Relaxed point defects in AgIn5Se4S4 (P-42m)

Each is one defect in a periodic cell, named by the atoms that it adds and removes. Nearby atoms may have rearranged, and its site needn't be the most stable one. Unless it was free, the lattice is the bulk crystal's, which may come from another functional.

In in place of one Se atom (Ag4In21S16Se15, charge +1), relaxed in r2SCAN+rVV10:
56
Lattice="11.4242 0 0 0 11.4242 0 0 0 11.4845" pbc="T T T"
Ag 11.27 5.719 0.122
Ag 5.696 11.303 0.098
In 2.193 2.192 0.85
Se 9.569 4.187 1.341
Se 4.236 9.534 1.316
Se 7.225 1.507 1.427
Se 1.538 7.203 1.427
Se 9.953 9.951 1.414
Se 4.123 4.124 1.485
Se 7.263 7.246 1.454
In 2.942 11.366 2.514
In 0.004 2.942 2.585
In 8.591 0.01 2.992
In 8.533 5.723 3.04
In 0.023 8.574 2.964
In 5.744 2.776 3.05
In 2.776 5.719 3.077
In 5.761 8.521 3.051
S 1.414 10.169 4.35
S 4.267 1.259 4.405
S 10.158 1.429 4.366
S 1.232 4.352 4.499
S 10.098 7.079 4.521
S 6.991 4.37 4.586
S 4.355 7.017 4.572
S 7.067 10.112 4.556
In 2.747 2.776 5.657
In 8.623 2.84 5.697
In 2.82 8.627 5.702
In 8.6 8.598 5.8
S 1.3 1.29 7.045
S 7.091 1.335 6.995
S 4.269 4.277 6.972
S 10.099 4.365 7.02
S 7.067 7.049 7.004
S 1.344 7.093 7.039
S 4.366 10.086 7.011
S 10.133 10.119 7.039
In 5.7 2.852 8.503
In 2.871 5.671 8.546
In 8.576 -0.001 8.585
In 11.374 2.805 8.554
In 8.584 5.716 8.567
In 5.695 8.539 8.556
In 0.007 8.573 8.619
In 2.851 11.392 8.557
Se 4.155 1.524 10.144
Se 7.249 4.121 10.064
Se 4.081 7.273 10.111
Se 9.801 7.334 10.133
Se 7.27 9.84 10.082
Se 9.783 1.645 10.187
Se 1.45 4.157 10.162
Se 1.625 9.849 10.175
Ag 0.03 0.064 11.373
Ag 5.729 5.723 11.438

In in place of one Se atom (Ag4In21S16Se15, charge +3), loosely relaxed in r2SCAN+rVV10:
56
Lattice="11.4242 0 0 0 11.4242 0 0 0 11.4845" pbc="T T T"
In 2.502 2.536 0.114
Ag 11.118 5.759 0.224
Ag 5.765 11.112 0.277
Ag 0.572 0.572 0.673
Se 10.16 10.152 1.334
Se 7.255 1.476 1.375
Se 9.698 3.97 1.363
Se 4.206 4.203 1.379
Se 1.497 7.221 1.378
Se 3.989 9.656 1.367
Se 7.328 7.313 1.464
In 11.376 2.549 2.689
In 2.579 11.311 2.729
In 11.369 8.521 2.944
In 5.722 2.711 2.967
In 8.551 5.631 2.982
In 2.707 5.684 2.988
In 5.662 8.531 3.002
In 8.53 11.345 2.964
S 4.141 1.233 4.268
S 1.211 4.127 4.297
S 10.092 1.244 4.462
S 6.971 4.304 4.515
S 4.262 6.995 4.512
S 10.066 7.033 4.49
S 1.204 10.1 4.497
S 7.03 10.068 4.529
In 2.749 2.743 5.681
In 8.603 2.824 5.692
In 2.783 8.605 5.719
In 8.592 8.577 5.796
S 4.271 4.284 6.938
S 7.129 1.326 7.043
S 10.099 4.346 6.992
S 7.049 7.026 6.984
S 4.335 10.093 6.987
S 1.304 1.289 7.067
S 1.301 7.157 7.116
S 10.106 10.1 7.074
In 11.33 2.789 8.541
In 5.764 2.924 8.464
In 8.602 5.735 8.546
In 2.932 5.77 8.488
In 5.72 8.567 8.518
In 2.823 11.343 8.561
In 8.632 0.011 8.668
In 11.405 8.655 8.734
Se 4.353 1.389 10.076
Se 7.325 4.108 10.073
Se 1.342 4.365 10.055
Se 4.09 7.349 10.108
Se 7.276 9.827 10.093
Se 9.75 7.35 10.169
Se 10.011 1.508 10.304
Se 1.492 10.074 10.319
Ag 5.859 5.848 11.322

In in place of one Se atom (Ag4In21S16Se15, charge -1), relaxed in r2SCAN+rVV10:
56
Lattice="11.4242 0 0 0 11.4242 0 0 0 11.4845" pbc="T T T"
Ag 5.601 5.635 0.019
Ag 11.324 5.74 0.125
Ag 5.683 11.357 0.12
In 1.885 1.904 0.445
Se 7.279 1.561 1.429
Se 7.234 7.235 1.367
Se 1.588 7.266 1.433
Se 4.024 4 1.459
Se 9.934 4.072 1.519
Se 10.021 9.998 1.454
Se 4.072 9.941 1.565
In 2.602 0.317 2.886
In 0.319 2.603 2.855
In 8.573 5.673 2.869
In 5.691 8.572 2.888
In 8.589 0.03 3.008
In 5.714 2.787 3.024
In 2.8 5.68 3.018
In 0.07 8.588 3.013
S 10.076 1.332 4.542
S 7.004 4.418 4.495
S 4.407 6.997 4.478
S 10.061 7.051 4.452
S 7.047 10.075 4.492
S 4.436 1.347 4.61
S 1.336 4.409 4.595
S 1.295 10.06 4.615
In 2.93 2.926 5.739
In 8.562 2.879 5.668
In 2.875 8.538 5.676
In 8.571 8.563 5.717
S 1.39 1.38 6.989
S 7.07 1.366 6.984
S 4.437 4.431 7.034
S 10.051 4.406 6.976
S 1.365 7.023 6.977
S 7.076 7.056 7.031
S 4.409 10.022 6.982
S 10.074 10.064 7.021
In 8.551 0.003 8.525
In 5.773 2.883 8.536
In 11.398 2.865 8.476
In 2.923 5.768 8.537
In 0.021 8.519 8.526
In 2.893 11.397 8.472
In 8.598 5.728 8.596
In 5.738 8.552 8.596
Se 4.186 1.537 10.047
Se 1.459 4.281 10.012
Se 1.625 9.829 10.045
Se 9.76 1.679 10.06
Se 7.283 4.169 10.132
Se 9.835 7.348 10.129
Se 7.275 9.897 10.113
Se 4.107 7.341 10.157
Ag 11.355 11.404 11.161

In in place of one Se atom (Ag4In21S16Se15, charge +2, atomic moments summing to 0.6 μB), loosely relaxed in r2SCAN+rVV10:
56
Lattice="11.4242 0 0 0 11.4242 0 0 0 11.4845" pbc="T T T"
In 2.6 2.368 0.152
Ag 11.168 5.731 0.214
Ag 5.771 11.157 0.241
Ag 0.509 0.568 0.658
Se 10.125 10.122 1.348
Se 7.265 1.488 1.389
Se 9.722 4.002 1.428
Se 4.206 4.2 1.395
Se 1.513 7.226 1.385
Se 3.993 9.715 1.373
Se 7.302 7.321 1.461
In 2.525 0.011 2.626
In 11.396 2.538 2.783
In 11.376 8.526 2.944
In 5.723 2.722 2.978
In 2.704 5.678 3.002
In 8.529 5.652 2.981
In 5.641 8.552 2.982
In 8.541 11.359 2.985
S 4.109 1.26 4.253
S 1.202 4.242 4.395
S 10.034 1.235 4.543
S 6.957 4.317 4.532
S 4.284 6.995 4.496
S 10.05 7.045 4.492
S 1.243 10.112 4.451
S 7.011 10.071 4.524
In 2.75 2.796 5.671
In 8.574 2.825 5.717
In 2.787 8.595 5.684
In 8.569 8.583 5.787
S 1.312 1.314 7.043
S 4.29 4.301 6.951
S 10.089 4.334 7.018
S 7.048 7.022 6.996
S 4.343 10.07 6.958
S 7.127 1.31 7.069
S 1.315 7.109 7.062
S 10.099 10.08 7.064
In 5.789 2.933 8.458
In 2.917 5.751 8.503
In 5.706 8.563 8.523
In 2.814 11.326 8.514
In 11.35 2.784 8.561
In 8.604 5.737 8.56
In 0.004 8.608 8.676
In 8.643 11.411 8.682
Se 4.407 1.343 9.974
Se 7.313 4.129 10.09
Se 1.41 4.286 10.095
Se 4.064 7.359 10.105
Se 7.286 9.795 10.098
Se 9.798 7.327 10.159
Se 1.454 10.062 10.237
Se 9.986 1.522 10.308
Ag 5.814 5.851 11.336

In in place of one Ag atom (Ag3In21S16Se16, charge +2), loosely relaxed in r2SCAN+rVV10:
56
Lattice="11.4242 0 0 0 11.4242 0 0 0 11.4845" pbc="T T T"
Se 1.546 1.532 1.389
Se 7.282 1.56 1.385
Se 4.152 4.124 1.385
Se 9.866 4.146 1.384
Se 1.585 7.254 1.378
Se 7.307 7.281 1.386
Se 4.17 9.842 1.379
Se 9.884 9.867 1.388
In 5.733 2.87 2.938
In 2.881 5.694 2.934
In 8.554 5.692 2.937
In 5.727 8.541 2.935
In 8.522 0.034 2.974
In 11.386 2.901 2.975
In 0.072 8.515 2.966
In 2.908 11.353 2.967
S 4.364 1.338 4.466
S 10.095 1.327 4.489
S 1.325 4.382 4.499
S 7.031 4.394 4.517
S 4.371 7.051 4.49
S 10.085 7.061 4.466
S 1.306 10.117 4.51
S 7.041 10.097 4.499
In 2.849 2.85 5.73
In 8.561 2.861 5.729
In 2.849 8.575 5.728
In 8.575 8.576 5.733
S 1.33 1.318 6.992
S 7.058 1.34 6.999
S 4.372 4.364 6.98
S 10.083 4.365 6.998
S 1.349 7.058 7.006
S 7.059 7.052 6.979
S 4.365 10.075 7.006
S 10.108 10.095 6.994
In 2.916 0.049 8.525
In 0.044 2.895 8.513
In 5.702 2.859 8.549
In 8.564 5.721 8.548
In 11.374 8.507 8.525
In 8.529 11.381 8.513
In 2.887 5.707 8.552
In 5.718 8.539 8.551
Se 4.1 1.625 10.123
Se 9.825 1.599 10.123
Se 1.574 4.147 10.091
Se 7.31 4.114 10.079
Se 4.089 7.336 10.114
Se 9.797 7.323 10.123
Se 1.567 9.855 10.099
Se 7.277 9.853 10.092
Ag 5.701 0.013 11.442
Ag 5.719 5.712 11.435
Ag 11.415 5.723 11.437
In 11.412 0.005 11.453
